Relaxed structures: F-43m ZnS(110) on F-43m CuCl(110)

1 cell of ZnS(110) on 1 of CuCl(110), with [1-10] along [1-10]; the film is strained by −0.8% and −0.8% in the plane and +0.7% along its normal. The learned potential PET-MAD placed the film on the substrate, for up to three pairs of terminations. DFT then relaxed up to 6 Å on each side of the interface, with the rest of the substrate held and the rest of the film rigid, and the same atoms of each slab alone.

The interface (12 Cl, 12 Cu, 10 S and 10 Zn atoms), relaxed in r2SCAN+rVV10:
44
Lattice="3.7683 0 0 0 5.3291 0 0 0 53.76" pbc="T T F"
Cl 0.012 3.621 6.805
Cu 1.899 2.866 7.871
Cu 0.015 4.483 8.843
Cl 1.891 0.84 8.945
Cu 1.88 2.542 10.412
Cl 3.767 3.783 10.978
Cu 0 0 12.666
Cl 1.884 1.332 12.666
Cu 1.884 2.665 14.55
Cl 0 3.997 14.55
Cu 0 0 16.435
Cl 1.884 1.332 16.435
Cu 1.884 2.665 18.319
Cl 0 3.997 18.319
Cu 0 0 20.203
Cl 1.884 1.332 20.203
Cu 1.884 2.665 22.087
Cl 0 3.997 22.087
Cu 3.734 0.03 23.944
Cl 1.852 1.343 23.976
Cl 3.711 3.98 25.804
Cu 1.825 2.662 25.904
Cl 1.807 1.195 27.686
Cu 3.678 5.07 27.877
S 3.693 3.742 29.606
Zn 1.809 2.467 29.751
S 1.806 1.026 31.543
Zn 3.69 5.006 31.534
Zn 1.805 2.348 33.455
S 3.689 3.694 33.454
S 1.806 1.027 35.362
Zn 3.69 5.011 35.362
Zn 1.806 2.347 37.274
S 3.69 3.692 37.273
S 1.806 1.027 39.184
Zn 3.69 5.011 39.185
Zn 1.806 2.347 41.096
S 3.69 3.692 41.096
S 1.805 1.047 43.028
Zn 3.69 5.022 42.978
S 3.688 3.691 44.892
Zn 1.805 2.339 45
Zn 3.684 0.061 46.389
S 1.801 1.126 46.96

The strained slab of F-43m ZnS(110) alone (10 S and 10 Zn atoms), relaxed in r2SCAN+rVV10:
20
Lattice="3.7683 0 0 0 5.3291 0 0 0 30.72" pbc="T T F"
S 3.684 3.791 6.628
Zn 1.799 2.73 7.202
Zn 3.687 5.005 8.589
S 1.804 1.028 8.7
Zn 1.804 2.36 10.612
S 3.689 3.713 10.563
S 1.803 1.026 12.494
Zn 3.688 5.01 12.494
Zn 1.804 2.345 14.406
S 3.687 3.691 14.405
S 1.803 1.026 16.316
Zn 3.688 5.01 16.317
Zn 1.804 2.345 18.228
S 3.687 3.691 18.228
Zn 3.687 5.02 20.11
S 1.803 1.045 20.16
S 3.686 3.689 22.024
Zn 1.803 2.337 22.132
Zn 3.682 0.059 23.52
S 1.799 1.125 24.092
